Relaxed point defects in Cu2CdGeTeS3 (Cm)

Each is one defect in a periodic cell, named by the atoms that it adds and removes. Nearby atoms may have rearranged, and its site needn't be the most stable one. Unless it was free, the lattice is the bulk crystal's, which may come from another functional.

Na in place of one Cd atom (Cd5Cu12Ge6NaS18Te6, charge +1), loosely relaxed in r2SCAN:
48
Lattice="3.8807 -7.9938 -5.4292 4.1509 -7.9938 5.4243 -8.0316 -7.9938 0.0049" pbc="T T T"
S 1.826 -9.778 -4.318
Na -2.902 -15.872 -4.226
S -1.282 -13.939 -3.63
Cd 2.085 -11.915 -2.924
Ge 1.84 -8.006 -2.831
Ge -1.978 -11.926 -2.54
S -0.463 -15.228 -2.12
Te 3.981 -8.018 -1.487
S 4.115 -12.043 -1.391
S 0.075 -8.026 -1.429
Te -0.126 -4.131 -1.41
Te -0.156 -20.043 -1.274
S -3.865 -12.058 -1.342
Te 3.53 -16.022 -1.22
Te -4.26 -8.007 -1.24
Te -0.004 -11.696 -1.025
Cu -0.723 -22.377 -0.525
Cu -0.07 -14.06 -0.131
Cu 3.998 -10.161 -0.08
Cu 4.028 -18.242 0.018
Cu -3.999 -13.911 -0.002
Cu 3.963 -13.821 0.023
Cu 0.241 -6.276 -0.025
Cu -3.763 -5.742 -0.002
Cu -0.078 -2.083 0.03
Cu -4.015 -10.245 0.064
Cu 0.024 -9.534 0.302
Cu -0.028 -18.31 0.585
S -1.758 -6.051 1.038
S -2.064 -17.722 1.116
S -2.005 -14.136 1.134
S 1.916 -13.86 1.115
S -6.053 -10.413 1.085
S 5.925 -14.177 1.175
S 2.081 -10.175 1.204
S -2.086 -9.667 1.191
S 2.101 -5.951 1.223
S 2.084 -18.339 1.263
Ge -2.209 -7.752 2.426
Cd -1.704 -19.933 2.453
Cd 2.151 -15.992 2.529
Ge -2.088 -15.932 2.533
Ge 1.96 -12.042 2.518
Cd -1.83 -11.929 2.467
Ge 1.942 -4.08 2.535
Cd 1.996 -8.061 2.634
S 0.218 -12.003 3.991
S 4.194 -8.219 4.01

Mn in place of one Ge atom (Cd6Cu12Ge5MnS18Te6, charge +3, atomic moments summing to 3.7 μB), relaxed in r2SCAN:
48
Lattice="3.8807 -7.9938 -5.4292 4.1509 -7.9938 5.4243 -8.0316 -7.9938 0.0049" pbc="T T T"
S -2.122 -13.809 -4.285
S 1.868 -9.765 -4.292
Cd 2.025 -11.993 -2.995
Cd -1.902 -15.99 -2.887
Ge -2.195 -11.996 -2.906
Ge 1.785 -7.967 -2.885
S -3.97 -12.044 -1.47
S 0.136 -16.002 -1.397
S 4.064 -12.011 -1.44
S 0.056 -8 -1.411
Te -0.196 -19.99 -1.261
Te 3.721 -15.984 -1.323
Te -0.182 -12.057 -1.29
Te -4.228 -8.019 -1.258
Te 3.826 -7.991 -1.303
Te -0.195 -3.936 -1.293
Cu 0.034 -22.232 0.015
Cu 4.058 -18.16 -0.016
Cu 0.01 -17.742 0.016
Cu 0.004 -14.266 0.018
Cu -4.016 -13.766 0.006
Cu 4.02 -13.805 -0.004
Cu -3.975 -10.29 -0.027
Cu 4.018 -10.229 -0.021
Cu -0.013 -9.828 -0.018
Cu -0.032 -6.159 -0.009
Cu -3.987 -5.739 -0.023
Cu 0.04 -1.741 0.046
S 2.015 -18.188 1.124
S -2.029 -17.776 1.123
S -2.012 -14.206 1.144
S 6.016 -14.188 1.101
S -5.991 -10.186 1.149
S 2.001 -10.18 1.115
S -2.001 -9.906 1.069
S -2.028 -6.123 1.083
S 1.991 -5.804 1.133
S 2.003 -13.785 1.156
Cd -1.878 -19.976 2.437
Mn -2.118 -8.02 2.39
Ge -2.085 -15.994 2.546
Cd 2.147 -15.993 2.493
Cd -1.875 -11.993 2.462
Ge 1.934 -11.963 2.532
Cd 2.095 -7.995 2.519
Ge 1.942 -3.998 2.536
S -3.838 -15.995 4.005
S 0.184 -11.959 3.996

Mn in place of one Ge atom (Cd6Cu12Ge5MnS18Te6, charge +1, atomic moments summing to 2 μB), loosely relaxed in r2SCAN:
48
Lattice="3.8807 -7.9938 -5.4292 4.1509 -7.9938 5.4243 -8.0316 -7.9938 0.0049" pbc="T T T"
S -2.135 -13.791 -4.286
S 1.864 -9.768 -4.298
Cd 2.037 -11.981 -2.984
Cd -1.907 -15.986 -2.895
Ge -2.221 -11.984 -2.896
Ge 1.784 -7.976 -2.878
S 0.131 -15.98 -1.415
S -3.969 -12.028 -1.446
S 4.073 -12.028 -1.438
S 0.049 -8.021 -1.405
Te -0.191 -19.965 -1.283
Te 3.74 -15.983 -1.345
Te -0.168 -12.061 -1.313
Te -4.223 -7.992 -1.269
Te 3.848 -8.012 -1.32
Te -0.167 -3.962 -1.312
Cu 0.027 -22.183 0.021
Cu 4.062 -18.142 -0.026
Cu 0 -17.725 0.009
Cu 0.006 -14.256 0.033
Cu -4.034 -13.806 -0.007
Cu 4.042 -13.825 0.002
Cu -3.988 -10.248 -0.016
Cu 4.003 -10.233 -0.016
Cu -0.018 -9.856 -0.004
Cu -0.038 -6.167 -0.001
Cu -4.003 -5.734 -0.014
Cu 0.028 -1.773 0.05
S 2.023 -18.179 1.124
S -2.032 -17.778 1.117
S -2.027 -14.222 1.131
S 6.023 -14.184 1.119
S 2.007 -13.78 1.14
S -6.004 -10.184 1.147
S 2.008 -10.192 1.131
S -2.012 -9.921 1.075
S -2.034 -6.109 1.097
S 1.99 -5.804 1.121
Mn -2.127 -8.024 2.379
Cd -1.855 -19.966 2.453
Ge -2.088 -16.003 2.548
Cd 2.154 -15.987 2.494
Cd -1.882 -12.021 2.454
Ge 1.932 -11.979 2.545
Cd 2.127 -7.985 2.532
Ge 1.943 -4.005 2.534
S -3.816 -15.994 4.02
S 0.168 -11.958 3.99

Mn in place of one Ge atom (Cd6Cu12Ge5MnS18Te6, charge -1, atomic moments summing to 3.7 μB), loosely relaxed in r2SCAN:
48
Lattice="3.8807 -7.9938 -5.4292 4.1509 -7.9938 5.4243 -8.0316 -7.9938 0.0049" pbc="T T T"
S -2.145 -13.818 -4.286
S 1.868 -9.783 -4.302
Cd 2.036 -12.03 -3.025
Cd -1.877 -15.985 -2.854
Ge -2.188 -12.005 -2.89
Ge 1.792 -7.98 -2.912
S -3.949 -12.039 -1.453
S 4.071 -12.002 -1.445
S 0.068 -8.011 -1.441
Te -0.209 -19.979 -1.278
S 0.089 -15.993 -1.312
Te 3.74 -15.975 -1.303
Te -0.168 -12.03 -1.333
Te -4.235 -8.01 -1.294
Te 3.813 -8.004 -1.34
Te -0.177 -3.977 -1.326
Cu 0.028 -22.198 0.015
Cu 4.064 -18.148 -0.032
Cu -4.03 -13.809 0.005
Cu 4.015 -13.797 -0.001
Cu -3.987 -10.25 -0.011
Cu 4.011 -10.212 -0.012
Cu 0.007 -9.817 -0.036
Cu 0.013 -6.206 -0.023
Cu -4.016 -5.766 -0.018
Cu 0.028 -1.799 0.042
Cu 0.019 -17.78 0.066
Cu -0.01 -14.2 0.063
S -2.007 -6.116 1.044
S 2.033 -18.201 1.13
S -2.042 -17.78 1.139
S 6.014 -14.18 1.093
S -5.999 -10.18 1.15
S 2.007 -10.161 1.112
S -1.993 -9.91 1.065
S 1.993 -5.802 1.134
S -2.043 -14.187 1.155
S 1.994 -13.766 1.154
Cd -1.84 -19.977 2.448
Mn -2.204 -8.012 2.417
Ge -2.104 -15.987 2.545
Cd 2.153 -15.987 2.473
Cd -1.858 -11.968 2.456
Ge 1.944 -11.949 2.532
Cd 2.095 -7.99 2.549
Ge 1.94 -3.999 2.538
S -3.832 -16.009 4.017
S 0.206 -11.977 3.986

Mn in place of one Ge atom (Cd6Cu12Ge5MnS18Te6, charge -3, atomic moments summing to 3.8 μB), loosely relaxed in r2SCAN:
48
Lattice="3.8807 -7.9938 -5.4292 4.1509 -7.9938 5.4243 -8.0316 -7.9938 0.0049" pbc="T T T"
S -2.143 -13.87 -4.306
S 1.883 -9.829 -4.263
Cd 2.065 -12.069 -2.992
Cd -1.853 -15.993 -2.878
Ge -2.183 -12.024 -2.911
Ge 1.794 -7.992 -2.901
S -3.963 -12.047 -1.454
S 4.078 -12.023 -1.408
S 0.043 -8.001 -1.438
Te -0.168 -19.993 -1.275
S 0.047 -15.986 -1.29
Te 3.758 -15.986 -1.33
Te -0.14 -12.007 -1.324
Te -4.172 -8.015 -1.319
Te 3.844 -8 -1.344
Te -0.152 -3.98 -1.33
Cu 0.016 -22.208 0.002
Cu 4.056 -18.142 -0.001
Cu -4.041 -13.807 0.013
Cu 4.013 -13.837 0.019
Cu -4.022 -10.256 -0.03
Cu 3.997 -10.204 -0.024
Cu -0.014 -9.785 -0.023
Cu 0.002 -6.21 -0.021
Cu -4.025 -5.772 -0.033
Cu 0.01 -1.811 0.04
Cu -0.004 -17.798 0.054
Cu -0.035 -14.165 0.056
S -2.039 -9.895 1.037
S -2.027 -6.102 1.03
S 2.019 -18.186 1.117
S -2.056 -17.79 1.137
S 6.039 -14.164 1.128
S 1.986 -13.776 1.135
S 1.994 -10.115 1.107
S 1.983 -5.834 1.136
S -2.056 -14.154 1.166
S -6.011 -10.163 1.15
Cd 2.183 -15.979 2.411
Cd -1.847 -11.918 2.449
Mn -2.193 -7.997 2.439
Cd -1.838 -19.972 2.452
Ge -2.073 -15.981 2.547
Ge 1.93 -11.939 2.528
Ge 1.947 -4.004 2.54
Cd 2.128 -7.984 2.569
S -3.804 -16.018 4.033
S 0.171 -11.962 3.998

Mn in place of one Ge atom (Cd6Cu12Ge5MnS18Te6, charge -2, atomic moments summing to 4.5 μB), loosely relaxed in r2SCAN:
48
Lattice="3.8807 -7.9938 -5.4292 4.1509 -7.9938 5.4243 -8.0316 -7.9938 0.0049" pbc="T T T"
S -2.134 -13.821 -4.304
S 1.892 -9.811 -4.257
Cd 2.057 -12.064 -2.996
Cd -1.879 -15.985 -2.858
Ge -2.185 -12.013 -2.901
Ge 1.793 -7.991 -2.899
S -3.953 -12.057 -1.47
S 4.086 -12.013 -1.419
S 0.052 -7.999 -1.442
Te -0.199 -19.998 -1.286
S 0.042 -15.993 -1.298
Te 3.739 -15.983 -1.308
Te -0.157 -12.017 -1.337
Te -4.199 -8.015 -1.308
Te 3.817 -8.004 -1.326
Te -0.18 -3.972 -1.343
Cu 0.029 -22.213 0.014
Cu 4.071 -18.149 -0.01
Cu -4.031 -13.805 0.021
Cu 4.022 -13.823 0.01
Cu -4.008 -10.271 -0.034
Cu 4.01 -10.213 -0.003
Cu -0.01 -9.792 -0.022
Cu 0.011 -6.202 -0.017
Cu -4.012 -5.76 -0.034
Cu 0.019 -1.801 0.042
Cu 0.012 -17.804 0.052
Cu -0.028 -14.177 0.054
S -2.034 -9.901 1.034
S -2.018 -6.095 1.026
S 2.033 -18.211 1.11
S -2.042 -17.779 1.14
S 6.044 -14.178 1.135
S 1.994 -13.753 1.128
S -6.003 -10.184 1.144
S 1.998 -10.16 1.11
S 1.99 -5.798 1.134
S -2.047 -14.173 1.174
Cd 2.167 -15.983 2.43
Cd -1.863 -11.921 2.446
Mn -2.193 -7.994 2.433
Cd -1.845 -19.973 2.452
Ge -2.077 -15.985 2.547
Ge 1.925 -11.951 2.53
Ge 1.939 -3.995 2.543
Cd 2.103 -7.986 2.574
S -3.803 -16.013 4.017
S 0.182 -11.961 3.977

Mn in place of one Ge atom (Cd6Cu12Ge5MnS18Te6, atomic moments summing to 2.8 μB), loosely relaxed in r2SCAN:
48
Lattice="3.8807 -7.9938 -5.4292 4.1509 -7.9938 5.4243 -8.0316 -7.9938 0.0049" pbc="T T T"
S -2.117 -13.808 -4.281
S 1.867 -9.795 -4.303
Cd 2.043 -12.038 -3.015
Cd -1.898 -15.994 -2.874
Ge -2.201 -11.996 -2.893
Ge 1.787 -7.987 -2.908
S -3.957 -12.033 -1.447
S 4.07 -12.016 -1.44
S 0.058 -8.02 -1.433
Te -0.191 -19.964 -1.279
S 0.087 -16.002 -1.342
Te 3.706 -15.972 -1.333
Te -0.157 -12.063 -1.322
Te -4.23 -8.001 -1.279
Te 3.832 -8.01 -1.328
Te -0.175 -3.967 -1.335
Cu 0.049 -22.184 0.02
Cu 4.063 -18.136 -0.039
Cu -4.033 -13.808 0
Cu 4.038 -13.814 -0.005
Cu -3.979 -10.252 -0.013
Cu 4 -10.226 -0.01
Cu -0.014 -9.846 -0.041
Cu 0.006 -6.19 -0.043
Cu -3.977 -5.756 -0.012
Cu 0.027 -1.791 0.045
Cu 0.005 -17.76 0.065
Cu -0.008 -14.236 0.062
S 2.03 -18.19 1.127
S -2.051 -17.77 1.134
S 6.032 -14.182 1.103
S 2.006 -13.771 1.14
S -5.999 -10.184 1.148
S 1.994 -10.171 1.117
S -2.002 -9.872 1.065
S -1.988 -6.147 1.065
S 1.99 -5.799 1.13
S -2.043 -14.188 1.156
Cd -1.844 -19.972 2.446
Mn -2.197 -8.001 2.43
Cd 2.148 -15.981 2.485
Cd -1.875 -11.955 2.453
Ge 1.938 -11.96 2.533
Cd 2.096 -7.982 2.542
Ge 1.944 -4.002 2.54
Ge -2.106 -15.986 2.554
S -3.834 -15.994 4.025
S 0.189 -11.97 3.988
